Relaxed structures: I4/mmm ZrH2(101) on Fm-3m CdF2(110)

8 cells of ZrH2(101) on 4 of CdF2(110), with [1-1-1] along [1-1-2]; the film is strained by +4.6% and −1.5% in the plane and −1.4% along its normal. The learned potential PET-MAD placed the film on the substrate, for up to three pairs of terminations. DFT then relaxed up to 6 Å on each side of the interface, with the rest of the substrate held and the rest of the film rigid, and the same atoms of each slab alone.

The interface (40 Cd, 80 F, 64 H and 32 Zr atoms), relaxed in r2SCAN+rVV10:
216
Lattice="3.8031 5.3784 0 -11.4094 5.3784 0 0 0 43.2" pbc="T T F"
F 0.003 1.417 7.242
F -7.609 3.964 7.236
F -3.805 3.964 7.236
F -0.002 3.964 7.236
F -7.603 6.795 7.242
F -3.8 6.795 7.242
F 0.003 6.795 7.242
F -7.609 9.342 7.236
Cd -5.704 2.69 7.433
Cd -1.9 2.69 7.433
Cd 1.903 2.69 7.433
Cd -5.704 8.069 7.433
Cd -7.607 5.378 9.083
Cd -3.804 5.378 9.083
Cd -0.001 5.378 9.083
Cd 3.802 5.378 9.083
F -1.901 1.318 9.215
F -5.707 4.059 9.218
F -1.903 4.059 9.218
F 1.9 4.059 9.218
F -9.508 6.697 9.215
F -5.705 6.697 9.215
F -1.901 6.697 9.215
F -5.707 9.437 9.218
F -0.001 1.342 11.063
Cd -1.903 2.689 11.099
Cd 1.9 2.689 11.099
F -7.608 4.034 11.063
F -3.805 4.034 11.063
F -0.002 4.034 11.063
F -7.607 6.721 11.063
F -3.804 6.721 11.063
F -0.001 6.721 11.063
Cd -5.706 8.067 11.099
Cd -1.903 8.067 11.099
F -7.608 9.412 11.063
Cd 0 0 12.964
F -1.902 1.345 12.964
F -5.705 4.034 12.964
F -1.902 4.034 12.964
F 1.902 4.034 12.964
Cd -7.606 5.378 12.964
Cd -3.803 5.379 12.964
Cd 0 5.378 12.964
F -9.508 6.723 12.964
F -5.705 6.723 12.964
F -1.902 6.723 12.964
F -5.705 9.412 12.964
F 0 1.345 14.866
Cd -5.705 2.689 14.866
Cd -1.902 2.689 14.866
Cd 1.902 2.689 14.866
F -7.606 4.034 14.866
F -3.803 4.034 14.866
F 0 4.034 14.866
F -7.606 6.723 14.866
F -3.803 6.723 14.866
F 0 6.723 14.866
Cd -5.705 8.068 14.866
F -7.606 9.412 14.866
Cd 0 0 16.767
F -1.902 1.345 16.767
F -5.705 4.034 16.767
F -1.902 4.034 16.767
F 1.902 4.034 16.767
Cd -7.606 5.378 16.767
Cd -3.803 5.379 16.767
Cd 0 5.378 16.767
F -9.508 6.723 16.767
F -5.705 6.723 16.767
F -1.902 6.723 16.767
F -5.705 9.412 16.767
F 0 1.345 18.669
Cd -5.705 2.689 18.669
Cd -1.902 2.689 18.669
Cd 1.902 2.689 18.669
F -7.606 4.034 18.669
F -3.803 4.034 18.669
F 0 4.034 18.669
F -7.606 6.723 18.669
F -3.803 6.723 18.669
F 0 6.723 18.669
Cd -5.705 8.068 18.669
F -7.606 9.412 18.669
Cd -3.78 5.405 20.537
F -1.899 1.322 20.606
F -5.804 4.024 20.639
F -1.842 4.003 20.555
F 1.854 4.023 20.558
Cd -7.635 5.393 20.574
Cd -0.003 5.366 20.559
F -9.535 6.706 20.568
F -5.687 6.685 20.58
F -1.874 6.715 20.595
F -5.672 9.388 20.55
Cd -7.614 10.735 20.553
Cd 1.832 2.693 22.415
F -3.612 4.114 22.366
F -7.615 6.766 22.434
Cd -5.795 8.055 22.439
F -0.007 1.331 22.503
Cd -1.901 2.625 22.524
Cd -5.534 2.701 22.491
F 0.035 6.71 22.515
F -3.749 7.058 22.483
F -7.77 9.405 22.47
F -0.045 4.021 22.574
F -8.955 4.645 23.052
F -5.973 4.565 23.452
Cd -0.875 5.339 24.27
Cd -11.266 5.382 24.313
Cd -3.814 5.434 24.256
Cd -7.67 5.675 24.469
F -5.654 6.913 24.472
F -9.219 7.608 24.588
F -3.814 2.975 24.724
F -1.084 2.58 24.758
F 1.361 5.497 24.773
F -2.328 8.116 25.59
F -5.19 8.886 25.617
H -7.236 8.182 26.226
H 0.945 3.437 26.266
H -5.739 4.86 26.303
H -2.399 4.107 26.403
H -0.459 6.665 26.386
H -0.856 0.669 26.511
H -9.048 5.535 26.451
Zr -4.258 3.383 26.697
Zr -5.683 6.793 26.679
Zr -0.852 2.76 26.824
Zr -2.312 6.061 26.826
Zr -8.973 7.45 26.756
Zr 1.08 5.394 26.869
H -3.867 7.34 26.875
Zr -7.457 4.023 26.971
Zr -6.929 10.092 27.034
H -2.701 2.064 27.484
H 0.655 1.391 27.575
H 2.574 4.049 27.569
H -0.787 4.745 27.58
H -4.135 5.346 27.564
H -7.401 6.07 27.592
H -2.151 8.124 27.734
H -5.512 8.716 27.74
H -0.959 2.711 28.942
H -4.258 3.368 28.902
H -2.391 6.077 28.938
H -5.689 6.741 28.882
H -9.036 7.41 28.926
H -7.585 4.043 29.002
H 0.945 5.409 28.974
H -7.148 10.098 29.064
Zr -2.763 2.036 29.637
Zr -0.874 4.726 29.645
Zr -4.2 5.391 29.62
Zr -7.514 6.068 29.637
Zr 0.559 1.361 29.667
Zr 2.437 4.031 29.656
Zr -2.245 8.087 29.689
Zr -5.613 8.729 29.683
H -1.308 0.664 30.313
H 0.583 3.359 30.31
H -2.734 4.035 30.3
H -6.052 4.71 30.309
H -9.373 5.372 30.32
H -0.807 6.709 30.301
H -4.135 7.373 30.297
H -7.487 8.057 30.306
H 0.297 1.304 31.708
H -3.031 1.977 31.708
H 2.198 3.994 31.708
H -1.129 4.666 31.708
H -4.457 5.338 31.708
H -7.785 6.011 31.708
H -2.556 8.027 31.708
H -5.883 8.7 31.708
Zr 0.359 3.302 32.359
Zr -2.969 3.975 32.359
Zr -6.296 4.647 32.359
Zr -9.624 5.319 32.359
Zr 2.261 5.992 32.359
Zr -1.067 6.664 32.359
Zr -4.395 7.336 32.359
Zr -7.723 8.008 32.359
H -1.499 2.615 33.079
H -4.827 3.287 33.079
H -8.155 3.96 33.079
H 0.402 5.304 33.079
H -2.926 5.977 33.079
H -6.253 6.649 33.079
H -9.581 7.321 33.079
H -7.679 10.01 33.079
H 0.089 3.266 34.479
H -3.239 3.938 34.479
H -6.566 4.611 34.479
H -9.894 5.283 34.479
H 1.991 5.955 34.479
H -1.337 6.628 34.479
H -4.665 7.3 34.479
H -7.993 7.972 34.479
Zr -1.77 2.574 35.087
Zr -5.097 3.246 35.087
Zr 0.132 5.263 35.087
Zr -3.196 5.935 35.087
Zr -6.523 6.608 35.087
Zr -9.851 7.28 35.087
Zr -4.622 9.297 35.087
Zr -7.95 9.969 35.087
H -0.222 1.22 35.93
H -3.55 1.893 35.93
H 1.679 3.91 35.93
H -1.648 4.582 35.93
H -4.976 5.254 35.93
H -8.304 5.926 35.93
H -3.074 7.944 35.93
H -6.402 8.616 35.93

The strained slab of I4/mmm ZrH2(101) alone (64 H and 32 Zr atoms), relaxed in r2SCAN+rVV10:
96
Lattice="3.8031 5.3784 0 -11.4094 5.3784 0 0 0 23.04" pbc="T T F"
H -0.651 0.792 6.616
H 1.251 3.481 6.616
H -2.077 4.154 6.616
H -5.405 4.826 6.616
H -8.732 5.498 6.616
H -0.175 6.843 6.616
H -3.503 7.515 6.616
H -6.831 8.187 6.616
Zr -0.541 2.809 7.461
Zr -3.869 3.481 7.461
Zr -7.196 4.153 7.461
Zr 1.361 5.498 7.461
Zr -1.967 6.17 7.461
Zr -5.295 6.842 7.461
Zr -8.622 7.515 7.461
Zr -6.721 10.204 7.461
H 0.927 1.443 8.049
H -2.401 2.115 8.049
H -5.729 2.788 8.049
H 2.829 4.132 8.049
H -0.499 4.805 8.049
H -3.827 5.477 8.049
H -7.155 6.149 8.049
H -5.253 8.838 8.049
H -0.79 2.757 9.46
H -4.118 3.43 9.46
H -7.445 4.102 9.46
H 1.112 5.447 9.46
H -2.216 6.119 9.46
H -5.544 6.791 9.46
H -8.871 7.463 9.46
H -6.97 10.153 9.46
Zr 0.672 1.392 10.163
Zr -2.655 2.065 10.163
Zr 2.574 4.082 10.163
Zr -0.754 4.754 10.163
Zr -4.081 5.426 10.163
Zr -7.409 6.098 10.163
Zr -2.18 8.115 10.163
Zr -5.508 8.788 10.163
H -1.181 0.707 10.815
H 0.72 3.396 10.815
H -2.607 4.069 10.815
H -5.935 4.741 10.815
H -9.263 5.413 10.815
H -0.706 6.758 10.815
H -4.033 7.43 10.815
H -7.361 8.102 10.815
H 0.376 1.357 12.207
H -2.951 2.029 12.207
H 2.278 4.046 12.207
H -1.05 4.718 12.207
H -4.377 5.391 12.207
H -7.705 6.063 12.207
H -2.476 8.08 12.207
H -5.804 8.752 12.207
Zr 0.439 3.355 12.857
Zr -2.889 4.027 12.857
Zr -6.217 4.699 12.857
Zr -9.544 5.372 12.857
Zr 2.34 6.044 12.857
Zr -0.987 6.716 12.857
Zr -4.315 7.388 12.857
Zr -7.643 8.061 12.857
H -1.42 2.667 13.578
H -4.747 3.34 13.578
H -8.075 4.012 13.578
H 0.482 5.357 13.578
H -2.846 6.029 13.578
H -6.174 6.701 13.578
H -9.501 7.373 13.578
H -7.6 10.063 13.578
H 0.169 3.319 14.978
H -3.159 3.991 14.978
H -6.487 4.663 14.978
H -9.814 5.335 14.978
H 2.07 6.008 14.978
H -1.257 6.68 14.978
H -4.585 7.352 14.978
H -7.913 8.025 14.978
Zr -1.69 2.626 15.586
Zr -5.017 3.298 15.586
Zr -8.345 3.971 15.586
Zr 0.212 5.315 15.586
Zr -3.116 5.988 15.586
Zr -6.444 6.66 15.586
Zr -9.771 7.332 15.586
Zr -7.87 10.021 15.586
H -0.142 1.273 16.429
H -3.47 1.945 16.429
H 1.759 3.962 16.429
H -1.569 4.634 16.429
H -4.896 5.306 16.429
H -8.224 5.979 16.429
H -2.995 7.996 16.429
H -6.323 8.668 16.429
